Relaxed structures: amorphous Si0.7Be0.3O1.7 on GaN

The learned potential PET-MAD made the insulator by melting and quenching. DFT then relaxed each cell, the stacks only partly.

A periodic stack with two interfaces, and hydrogen caps where the channel is cut (Be14Ga120H18N120O89Si33), relaxed in r2SCAN:
394
Lattice="9.5674 5.5237 0 -9.5674 5.5237 0 0 0 46.9454" pbc="T T T"
Ga -1.583 2.754 0.014
Ga 4.678 2.772 0.016
Ga -0.005 5.498 0.002
Ga 6.412 5.549 0.028
Ga 3.116 5.585 0.007
Ga 1.575 2.703 0.142
Ga 1.655 8.346 0.1
N -4.715 4.607 0.528
N -1.624 4.629 0.539
N 4.747 4.668 0.537
N -0.061 1.753 0.635
N -3.173 1.868 0.63
N -0.005 7.355 0.551
N -1.62 10.02 0.574
N 3.151 1.826 0.725
N 1.58 4.609 0.65
N -7.968 4.653 0.735
N 3.199 7.364 0.707
N -3.31 7.433 0.772
Ga -4.769 4.607 2.527
Ga -1.591 10.104 2.549
Ga -0.012 1.816 2.59
Ga -3.191 1.851 2.584
Ga -7.971 4.625 2.626
Ga -1.609 4.61 2.568
Ga 1.597 4.609 2.612
Ga 4.779 4.608 2.561
Ga -6.374 7.357 2.623
Ga -3.204 7.374 2.641
Ga -0.006 7.372 2.562
Ga 3.197 7.367 2.623
N 0 0 3.237
N -4.784 2.762 3.237
N -1.595 2.762 3.237
N 1.595 2.762 3.237
N 4.784 2.762 3.237
N -6.378 5.524 3.237
N -3.189 5.524 3.237
N 0 5.524 3.237
N 3.189 5.524 3.237
N 6.378 5.524 3.237
N -1.595 8.286 3.237
N 1.595 8.286 3.237
Ga 0 0 5.194
Ga -4.784 2.762 5.194
Ga -1.595 2.762 5.194
Ga 1.595 2.762 5.194
Ga 4.784 2.762 5.194
Ga -6.378 5.524 5.194
Ga -3.189 5.524 5.194
Ga 0 5.524 5.194
Ga 3.189 5.524 5.194
Ga 6.378 5.524 5.194
Ga -1.595 8.286 5.194
Ga 1.595 8.286 5.194
N -3.189 1.841 5.835
N 0 1.841 5.835
N 3.189 1.841 5.835
N -7.973 4.603 5.835
N -4.784 4.603 5.835
N -1.595 4.603 5.835
N 1.595 4.603 5.835
N 4.784 4.603 5.835
N 7.973 4.603 5.835
N -3.189 7.365 5.835
N 0 7.365 5.835
N 3.189 7.365 5.835
Ga -3.189 1.841 7.792
Ga 0 1.841 7.792
Ga 3.189 1.841 7.792
Ga -7.973 4.603 7.792
Ga -4.784 4.603 7.792
Ga -1.595 4.603 7.792
Ga 1.595 4.603 7.792
Ga 4.784 4.603 7.792
Ga 7.973 4.603 7.792
Ga -3.189 7.365 7.792
Ga 0 7.365 7.792
Ga 3.189 7.365 7.792
N 0 0 8.432
N -4.784 2.762 8.432
N -1.595 2.762 8.432
N 1.595 2.762 8.432
N 4.784 2.762 8.432
N -6.378 5.524 8.432
N -3.189 5.524 8.432
N 0 5.524 8.432
N 3.189 5.524 8.432
N 6.378 5.524 8.432
N -1.595 8.286 8.432
N 1.595 8.286 8.432
Ga 0 0 10.389
Ga -4.784 2.762 10.389
Ga -1.595 2.762 10.389
Ga 1.595 2.762 10.389
Ga 4.784 2.762 10.389
Ga -6.378 5.524 10.389
Ga -3.189 5.524 10.389
Ga 0 5.524 10.389
Ga 3.189 5.524 10.389
Ga 6.378 5.524 10.389
Ga -1.595 8.286 10.389
Ga 1.595 8.286 10.389
N -3.189 1.841 11.029
N 0 1.841 11.029
N 3.189 1.841 11.029
N -7.973 4.603 11.029
N -4.784 4.603 11.029
N -1.595 4.603 11.029
N 1.595 4.603 11.029
N 4.784 4.603 11.029
N 7.973 4.603 11.029
N -3.189 7.365 11.029
N 0 7.365 11.029
N 3.189 7.365 11.029
H -3.189 1.841 12.049
H 0 1.841 12.049
H 3.189 1.841 12.049
H -7.973 4.603 12.049
H -1.595 4.603 12.049
H 4.784 4.603 12.049
H -3.189 7.365 12.049
H 0 7.365 12.049
H 3.189 7.365 12.049
H -3.189 1.841 16.009
H 0 1.841 16.009
H 3.189 1.841 16.009
H -7.973 4.603 16.009
H -1.595 4.603 16.009
H 4.784 4.603 16.009
H -3.189 7.365 16.009
H 0 7.365 16.009
H 3.189 7.365 16.009
N -3.189 1.841 17.029
N 0 1.841 17.029
N 3.189 1.841 17.029
N -7.973 4.603 17.029
N -4.784 4.603 17.029
N -1.595 4.603 17.029
N 1.595 4.603 17.029
N 4.784 4.603 17.029
N 7.973 4.603 17.029
N -3.189 7.365 17.029
N 0 7.365 17.029
N 3.189 7.365 17.029
Ga 0 0 17.669
Ga -4.784 2.762 17.669
Ga -1.595 2.762 17.669
Ga 1.595 2.762 17.669
Ga 4.784 2.762 17.669
Ga -6.378 5.524 17.669
Ga -3.189 5.524 17.669
Ga 0 5.524 17.669
Ga 3.189 5.524 17.669
Ga 6.378 5.524 17.669
Ga -1.595 8.286 17.669
Ga 1.595 8.286 17.669
N 0 0 19.626
N -4.784 2.762 19.626
N -1.595 2.762 19.626
N 1.595 2.762 19.626
N 4.784 2.762 19.626
N -6.378 5.524 19.626
N -3.189 5.524 19.626
N 0 5.524 19.626
N 3.189 5.524 19.626
N 6.378 5.524 19.626
N -1.595 8.286 19.626
N 1.595 8.286 19.626
Ga -3.189 1.841 20.266
Ga 0 1.841 20.266
Ga 3.189 1.841 20.266
Ga -7.973 4.603 20.266
Ga -4.784 4.603 20.266
Ga -1.595 4.603 20.266
Ga 1.595 4.603 20.266
Ga 4.784 4.603 20.266
Ga 7.973 4.603 20.266
Ga -3.189 7.365 20.266
Ga 0 7.365 20.266
Ga 3.189 7.365 20.266
N -3.189 1.841 22.223
N 0 1.841 22.223
N 3.189 1.841 22.223
N -7.973 4.603 22.223
N -4.784 4.603 22.223
N -1.595 4.603 22.223
N 1.595 4.603 22.223
N 4.784 4.603 22.223
N 7.973 4.603 22.223
N -3.189 7.365 22.223
N 0 7.365 22.223
N 3.189 7.365 22.223
Ga 0 0 22.863
Ga -4.784 2.762 22.863
Ga -1.595 2.762 22.863
Ga 1.595 2.762 22.863
Ga 4.784 2.762 22.863
Ga -6.378 5.524 22.863
Ga -3.189 5.524 22.863
Ga 0 5.524 22.863
Ga 3.189 5.524 22.863
Ga 6.378 5.524 22.863
Ga -1.595 8.286 22.863
Ga 1.595 8.286 22.863
N 0 0 24.82
N -4.784 2.762 24.82
N -1.595 2.762 24.82
N 1.595 2.762 24.82
N 4.784 2.762 24.82
N -6.378 5.524 24.82
N -3.189 5.524 24.82
N 0 5.524 24.82
N 3.189 5.524 24.82
N 6.378 5.524 24.82
N -1.595 8.286 24.82
N 1.595 8.286 24.82
Ga -1.595 4.616 25.418
Ga 1.59 4.594 25.424
Ga 0.014 7.371 25.42
Ga 0.023 1.825 25.457
Ga 3.201 1.851 25.481
Ga -7.97 4.612 25.484
Ga -4.779 4.588 25.536
Ga 4.809 4.588 25.515
Ga 7.959 4.619 25.494
Ga 6.361 7.345 25.495
Ga -3.2 7.362 25.478
Ga 3.191 7.383 25.473
N 1.577 4.579 27.331
N 0.052 7.373 27.323
N 3.223 1.892 27.416
N -1.555 4.605 27.362
N 7.916 4.637 27.406
N -7.955 4.654 27.422
N -3.197 7.342 27.427
N 3.2 7.406 27.41
N -3.138 1.832 27.495
N 0.041 1.817 27.453
N -4.745 4.561 27.531
N 4.807 4.58 27.498
Ga -1.547 2.767 27.773
Ga 3.163 5.53 27.884
Ga 0.033 5.563 27.939
Ga -1.574 8.278 27.926
Ga 1.588 8.325 28.033
Ga 1.626 2.772 28.076
Ga -3.13 5.512 28.104
Ga -6.352 5.562 28.076
Ga -0.025 11.004 28.105
Ga -4.745 8.27 28.153
Ga 4.804 8.199 28.268
Ga 6.339 5.506 28.376
O 4.947 6.649 29.514
O 2.693 5.448 29.685
O -1.132 8.199 29.652
O -2.637 5.547 29.845
O 0.058 5.502 29.795
O -6.317 6.124 29.8
O 1.732 8.604 29.831
O 1.439 3.095 29.877
O -0.26 10.816 29.896
O 6.805 4.586 30.137
O -4.616 8.192 30.134
O -5.19 3.646 30.322
Be 1.39 4.817 30.374
Si -1.165 9.595 30.454
Si 3.861 6.098 30.604
Si -1.31 5.45 30.745
Si -5.524 7.005 30.873
Si 2.84 8.671 30.937
Be 5.703 3.937 31.104
O -1.236 3.954 31.342
Si 1.618 2.908 31.535
O 4.522 4.97 31.508
O 3.191 7.208 31.536
O -2.423 1.722 31.683
Si -4.996 4.451 31.826
O -4.595 6.001 31.771
O 3.009 2.178 31.897
O 1.55 4.464 31.869
O -1.207 6.484 31.947
O -0.751 9.116 31.944
O 0.38 2.035 32.144
Si -1.112 2.61 32.204
O -6.602 4.22 32.152
O -4.091 3.593 32.822
O 6.192 4.044 32.782
Be 5.233 5.22 32.847
Si -0.749 7.744 32.847
Si -3.206 2.254 33.057
O 0.734 7.486 33.448
O 5.41 6.574 33.566
O -1.783 2.75 33.715
O -1.859 7.904 34.018
Si -2.467 9.411 34.177
O 8.318 4.872 34.342
O 2.989 6.335 34.396
Si 1.453 6.658 34.647
Be 4.326 6.924 34.715
O 0.463 5.353 34.942
O 5.942 4.138 35.326
Be 9.11 5.477 35.491
O 5.051 7.724 35.781
O -8.533 5.232 35.897
O 1.451 7.499 36.07
O 1.905 3.595 36.171
Si 0.52 4.402 36.24
O -1.319 0.867 36.333
O -5.756 4.962 36.253
O -3.488 6.791 36.441
O -0.649 3.393 36.651
Si -7.253 5.434 36.759
Be -4.595 5.882 36.809
Si 5.577 4.221 36.909
O -0.967 7.469 36.93
O 4.244 3.38 37.246
Si 5.473 7.318 37.25
Si 0.531 7.138 37.334
Si -1.117 2.001 37.393
Si 2.709 2.99 37.443
O -7.006 6.908 37.4
O 0.602 5.479 37.549
O 5.305 5.725 37.452
Si -2.475 7.462 37.479
Be -5.524 4.135 37.81
O -2.813 9.035 37.751
O -2.66 2.28 37.972
O -7.109 4.37 38.116
O -4.655 5.373 38.316
O 4.628 8.275 38.321
O -0.108 1.472 38.567
O 0.982 7.855 38.698
O 2.095 3.654 38.775
O -2.479 6.666 38.901
Be 0.669 4.641 39.012
Si 1.617 9.184 39.344
Be -3.745 2.824 39.444
O -0.608 3.873 39.429
Si -3.684 5.799 39.538
O 0.515 10.255 39.755
Si 0.085 0.742 39.99
O -3.096 4.288 39.988
Be 2.356 4.326 40.187
O 1.321 5.444 40.179
O 5.829 7.269 40.547
O 2.556 8.834 40.605
Si -1.529 4.223 40.669
O 8.221 6.1 40.721
O -4.343 6.488 40.779
O 1.142 1.464 40.991
Si -2.417 1.558 41.381
O 2.786 3.55 41.382
Be 0.454 5.76 41.379
O -1.072 5.517 41.466
O -1.767 2.99 41.738
Si 1.865 2.467 42.05
Be -4.67 5.911 42.11
Si 2.96 9.112 42.163
O -5.463 4.647 42.329
O 1.21 6.037 42.67
O 0.599 3.166 42.914
O 7.012 6.399 42.947
O 3.429 7.695 42.865
O 1.561 9.524 42.945
O 2.741 1.662 43.148
O -4.256 6.736 43.428
O 4.693 5.485 43.69
O -2.862 9.131 43.696
Si 6.254 5.099 43.795
Si 3.9 6.851 44.119
Be -3.167 7.657 44.128
Si 1.014 6.298 44.165
Si -5.662 7.034 44.247
Be -2.09 1.522 44.337
Si 0.232 3.376 44.436
Si 1.074 9.23 44.444
O 0.315 7.715 44.538
O -1.253 2.709 44.932
O 0.153 5.045 44.951
O 2.549 6.18 44.971
O 0.105 10.355 45.102
O 4.406 2.786 45.159
O -6.035 5.806 45.197
O 6.888 5.833 45.173
O 4.845 7.638 45.161
O 1.389 2.744 45.309
O -2.416 6.978 45.411
O 2.32 8.9 45.429
Ga -3.174 5.728 46.825
Ga -1.714 8.139 46.829
Ga -6.386 5.51 46.92
Ga 4.757 8.271 46.875
Ga 0.004 10.922 46.866

A periodic stack with two interfaces, and hydrogen caps where the channel is cut (Be14Ga120H18N120O89Si33), relaxed in r2SCAN:
394
Lattice="9.5674 5.5237 0 -9.5674 5.5237 0 0 0 47.5667" pbc="T T T"
Ga -0.007 5.522 0.026
Ga 3.155 5.527 0.048
Ga -6.456 5.653 0.006
Ga 1.592 8.279 0.037
Ga 1.679 2.638 0.07
Ga 4.773 2.848 0.072
Ga 6.381 5.46 0.099
N -3.163 1.829 0.591
N 0.013 1.854 0.61
N 1.588 4.538 0.598
N -8.014 4.637 0.56
N -4.834 4.691 0.567
N -3.215 7.385 0.589
N 3.262 7.394 0.576
N -1.623 4.624 0.671
N 4.746 4.667 0.72
N 0.017 7.363 0.694
N -1.566 10.09 0.703
N -6.312 7.399 0.794
Ga -3.188 1.843 2.56
Ga -0.005 1.843 2.584
Ga -7.984 4.609 2.562
Ga -4.79 4.621 2.555
Ga -1.601 4.607 2.594
Ga 1.59 4.592 2.587
Ga 4.778 4.612 2.637
Ga -3.191 7.364 2.566
Ga -0.003 7.368 2.603
Ga 3.209 7.373 2.564
Ga -1.584 10.115 2.614
Ga -6.367 7.368 2.674
N 0 0 3.237
N -4.784 2.762 3.237
N -1.595 2.762 3.237
N 1.595 2.762 3.237
N 4.784 2.762 3.237
N -6.378 5.524 3.237
N -3.189 5.524 3.237
N 0 5.524 3.237
N 3.189 5.524 3.237
N 6.378 5.524 3.237
N -1.595 8.286 3.237
N 1.595 8.286 3.237
Ga 0 0 5.194
Ga -4.784 2.762 5.194
Ga -1.595 2.762 5.194
Ga 1.595 2.762 5.194
Ga 4.784 2.762 5.194
Ga -6.378 5.524 5.194
Ga -3.189 5.524 5.194
Ga 0 5.524 5.194
Ga 3.189 5.524 5.194
Ga 6.378 5.524 5.194
Ga -1.595 8.286 5.194
Ga 1.595 8.286 5.194
N -3.189 1.841 5.835
N 0 1.841 5.835
N 3.189 1.841 5.835
N -7.973 4.603 5.835
N -4.784 4.603 5.835
N -1.595 4.603 5.835
N 1.595 4.603 5.835
N 4.784 4.603 5.835
N 7.973 4.603 5.835
N -3.189 7.365 5.835
N 0 7.365 5.835
N 3.189 7.365 5.835
Ga -3.189 1.841 7.791
Ga 0 1.841 7.791
Ga 3.189 1.841 7.791
Ga -7.973 4.603 7.791
Ga -4.784 4.603 7.791
Ga -1.595 4.603 7.791
Ga 1.595 4.603 7.791
Ga 4.784 4.603 7.791
Ga 7.973 4.603 7.791
Ga -3.189 7.365 7.791
Ga 0 7.365 7.791
Ga 3.189 7.365 7.791
N 0 0 8.432
N -4.784 2.762 8.432
N -1.595 2.762 8.432
N 1.595 2.762 8.432
N 4.784 2.762 8.432
N -6.378 5.524 8.432
N -3.189 5.524 8.432
N 0 5.524 8.432
N 3.189 5.524 8.432
N 6.378 5.524 8.432
N -1.595 8.286 8.432
N 1.595 8.286 8.432
Ga 0 0 10.389
Ga -4.784 2.762 10.389
Ga -1.595 2.762 10.389
Ga 1.595 2.762 10.389
Ga 4.784 2.762 10.389
Ga -6.378 5.524 10.389
Ga -3.189 5.524 10.389
Ga 0 5.524 10.389
Ga 3.189 5.524 10.389
Ga 6.378 5.524 10.389
Ga -1.595 8.286 10.389
Ga 1.595 8.286 10.389
N -3.189 1.841 11.029
N 0 1.841 11.029
N 3.189 1.841 11.029
N -7.973 4.603 11.029
N -4.784 4.603 11.029
N -1.595 4.603 11.029
N 1.595 4.603 11.029
N 4.784 4.603 11.029
N 7.973 4.603 11.029
N -3.189 7.365 11.029
N 0 7.365 11.029
N 3.189 7.365 11.029
H -3.189 1.841 12.049
H 0 1.841 12.049
H 3.189 1.841 12.049
H -7.973 4.603 12.049
H -1.595 4.603 12.049
H 4.784 4.603 12.049
H -3.189 7.365 12.049
H 0 7.365 12.049
H 3.189 7.365 12.049
H -3.189 1.841 16.009
H 0 1.841 16.009
H 3.189 1.841 16.009
H -7.973 4.603 16.009
H -1.595 4.603 16.009
H 4.784 4.603 16.009
H -3.189 7.365 16.009
H 0 7.365 16.009
H 3.189 7.365 16.009
N -3.189 1.841 17.029
N 0 1.841 17.029
N 3.189 1.841 17.029
N -7.973 4.603 17.029
N -4.784 4.603 17.029
N -1.595 4.603 17.029
N 1.595 4.603 17.029
N 4.784 4.603 17.029
N 7.973 4.603 17.029
N -3.189 7.365 17.029
N 0 7.365 17.029
N 3.189 7.365 17.029
Ga 0 0 17.669
Ga -4.784 2.762 17.669
Ga -1.595 2.762 17.669
Ga 1.595 2.762 17.669
Ga 4.784 2.762 17.669
Ga -6.378 5.524 17.669
Ga -3.189 5.524 17.669
Ga 0 5.524 17.669
Ga 3.189 5.524 17.669
Ga 6.378 5.524 17.669
Ga -1.595 8.286 17.669
Ga 1.595 8.286 17.669
N 0 0 19.626
N -4.784 2.762 19.626
N -1.595 2.762 19.626
N 1.595 2.762 19.626
N 4.784 2.762 19.626
N -6.378 5.524 19.626
N -3.189 5.524 19.626
N 0 5.524 19.626
N 3.189 5.524 19.626
N 6.378 5.524 19.626
N -1.595 8.286 19.626
N 1.595 8.286 19.626
Ga -3.189 1.841 20.266
Ga 0 1.841 20.266
Ga 3.189 1.841 20.266
Ga -7.973 4.603 20.266
Ga -4.784 4.603 20.266
Ga -1.595 4.603 20.266
Ga 1.595 4.603 20.266
Ga 4.784 4.603 20.266
Ga 7.973 4.603 20.266
Ga -3.189 7.365 20.266
Ga 0 7.365 20.266
Ga 3.189 7.365 20.266
N -3.189 1.841 22.223
N 0 1.841 22.223
N 3.189 1.841 22.223
N -7.973 4.603 22.223
N -4.784 4.603 22.223
N -1.595 4.603 22.223
N 1.595 4.603 22.223
N 4.784 4.603 22.223
N 7.973 4.603 22.223
N -3.189 7.365 22.223
N 0 7.365 22.223
N 3.189 7.365 22.223
Ga 0 0 22.863
Ga -4.784 2.762 22.863
Ga -1.595 2.762 22.863
Ga 1.595 2.762 22.863
Ga 4.784 2.762 22.863
Ga -6.378 5.524 22.863
Ga -3.189 5.524 22.863
Ga 0 5.524 22.863
Ga 3.189 5.524 22.863
Ga 6.378 5.524 22.863
Ga -1.595 8.286 22.863
Ga 1.595 8.286 22.863
N 0 0 24.82
N -4.784 2.762 24.82
N -1.595 2.762 24.82
N 1.595 2.762 24.82
N 4.784 2.762 24.82
N -6.378 5.524 24.82
N -3.189 5.524 24.82
N 0 5.524 24.82
N 3.189 5.524 24.82
N 6.378 5.524 24.82
N -1.595 8.286 24.82
N 1.595 8.286 24.82
Ga -0.006 1.85 25.44
Ga -7.971 4.614 25.393
Ga -4.78 4.607 25.423
Ga 1.601 4.619 25.432
Ga 3.203 7.348 25.407
Ga -3.156 1.839 25.501
Ga -1.605 4.588 25.508
Ga 4.783 4.593 25.529
Ga 7.949 4.596 25.534
Ga -6.365 7.368 25.453
Ga -3.202 7.363 25.535
Ga -0.029 7.354 25.459
N 0.017 1.827 27.348
N -4.799 4.584 27.335
N 1.605 4.646 27.323
N 3.21 7.34 27.347
N 1.599 10.088 27.332
N -6.354 7.318 27.383
N -3.107 1.868 27.479
N -1.614 4.573 27.471
N 4.771 4.573 27.495
N -3.216 7.337 27.506
N -0.033 7.367 27.46
N 7.915 4.591 27.552
Ga 1.608 8.247 27.718
Ga -4.758 2.756 27.9
Ga 1.633 2.763 27.902
Ga -6.38 5.49 27.941
Ga 0.007 5.502 28.048
Ga 0.009 11.033 27.965
Ga -3.222 5.48 28.11
Ga 3.154 5.485 28.119
Ga -1.458 2.754 28.219
Ga 6.304 5.566 28.217
Ga -1.644 8.249 28.24
Ga -4.832 8.25 28.231
O 1.839 3.151 29.628
O -9.08 5.594 29.689
O -6.386 5.112 29.838
O -3.68 5.076 29.84
O 0.043 5.199 29.816
O 4.531 8.337 29.793
O 3.217 6.022 29.86
O -0.628 2.62 30.024
O 4.423 2.572 29.99
O 5.885 6.075 29.956
O -1.64 7.965 30.02
Si 0.564 3.788 30.372
Si -4.981 4.388 30.435
Be -7.762 5.628 30.448
Si 4.507 6.709 30.518
Be -0.143 1.131 30.752
O 1.412 1.048 31.58
Si -2.068 7.717 31.565
Si -4.891 8.206 31.591
O 8.443 6.024 31.71
O -3.592 7.231 31.814
O 1.092 3.951 31.875
O -5.198 4.23 31.998
O 4.99 4.16 32.098
O 4.356 7.117 32.062
O -2.492 2.764 32.255
O -1.111 6.62 32.28
O -2.004 9.166 32.348
Be -0.794 10.142 32.255
Be 7.325 6.771 32.415
O 3.505 2.044 32.584
O 0.561 9.57 32.603
Be 6.286 4.539 32.76
Si 2.142 1.326 32.985
Si 4.217 8.445 33.007
Si 1.286 4.112 33.45
O 6.711 5.815 33.523
O 2.75 8.529 33.624
Si -2.703 3.435 33.695
O 1.036 2.369 33.845
Si -1.171 5.938 33.752
Si 1.551 9.582 33.834
O -2.518 5.038 33.882
O -0.041 4.804 33.989
O -7.349 5.566 33.953
O -4.23 3.066 34.148
O 2.568 4.555 34.197
O -1.622 2.602 34.621
O -0.884 7.106 34.829
Be 7.314 6.022 34.925
Si -0.2 1.972 35.011
O -0.482 0.376 35.057
O 0.81 9.158 35.296
O 1.717 6.688 35.453
Be 2.244 5.264 35.582
Si 0.43 7.506 35.737
O 6.81 6.144 36.316
Be 0.25 10.404 36.254
O 0.304 2.547 36.385
O 2.102 4.496 36.848
O -8.207 5.751 37.099
O -5.23 6.496 37.283
O -0.071 7.564 37.26
O -1.108 9.824 37.258
O -2.753 7.596 37.55
Si 0.626 1.587 37.679
Be -6.455 5.739 37.716
Si 7.495 5.651 37.66
Si -1.363 8.267 37.953
O -0.87 1.137 38.222
Si -4.022 6.786 38.331
Si 2.124 4.072 38.355
O 1.71 2.431 38.532
O 6.362 5.068 38.636
O 3.573 4.551 38.934
O -6.389 4.84 38.908
O -3.394 5.456 39.023
O 0.901 4.682 39.277
Si 4.979 5.155 39.52
O -4.515 7.748 39.51
O 4.819 6.792 39.639
O -1.182 8.334 39.552
O 1.098 9.379 40.111
Si -6.969 4.374 40.283
Be -3.681 5.036 40.399
Be 4.789 2.982 40.728
Si -0.396 9.218 40.667
Si 0.445 4.653 40.818
Si 4.815 7.825 40.843
O -3.456 3.362 40.889
O 5.175 4.44 40.934
O 8.445 5.073 40.89
O 3.475 8.666 40.915
O -1.062 4.121 41.182
O 0.332 6.206 41.249
O -6.897 5.52 41.455
O 1.506 3.911 41.742
O -4.23 5.696 41.67
O 3.793 2.357 41.851
Si -2.15 3.234 41.958
Be 8.072 5.829 42.08
Si -5.624 6.253 42.129
O -0.274 8.492 42.148
O -1.705 1.763 42.202
O 5.016 6.975 42.202
Be 2.6 3.189 42.322
Si 0.05 6.995 42.588
O -2.673 3.846 43.422
O -1.183 6.452 43.523
O 1.38 6.78 43.53
O 8.162 5.125 43.589
Si 4.879 6.481 43.676
O 1.072 0.885 43.769
O 4.397 4.904 43.779
O -5.865 6.216 43.801
O 2.511 3.058 44.071
Be -0.102 0.187 44.257
O 3.761 7.364 44.43
O 6.274 6.646 44.493
Si -7.167 6.896 44.46
Si 2.258 6.968 44.831
Si 3.495 4.139 44.858
Si 7.339 5.496 44.943
Si -2.799 3.798 45.017
Si -1.32 6.429 45.115
O 2.682 5.432 45.64
O -2.668 5.465 45.568
O -1.567 3.024 45.727
O 8.825 5.79 45.742
O -4.182 3.452 45.78
O -0.064 5.665 45.79
O -1.565 7.876 45.761
O 1.676 8.063 45.818
O 4.114 3.229 45.984
O 6.473 4.666 45.998
O -7.303 6.701 46.1
Ga -4.698 2.844 47.436
Ga -1.57 2.797 47.524
Ga -3.18 5.544 47.508
Ga 9.482 5.552 47.514
Ga -1.582 8.282 47.531
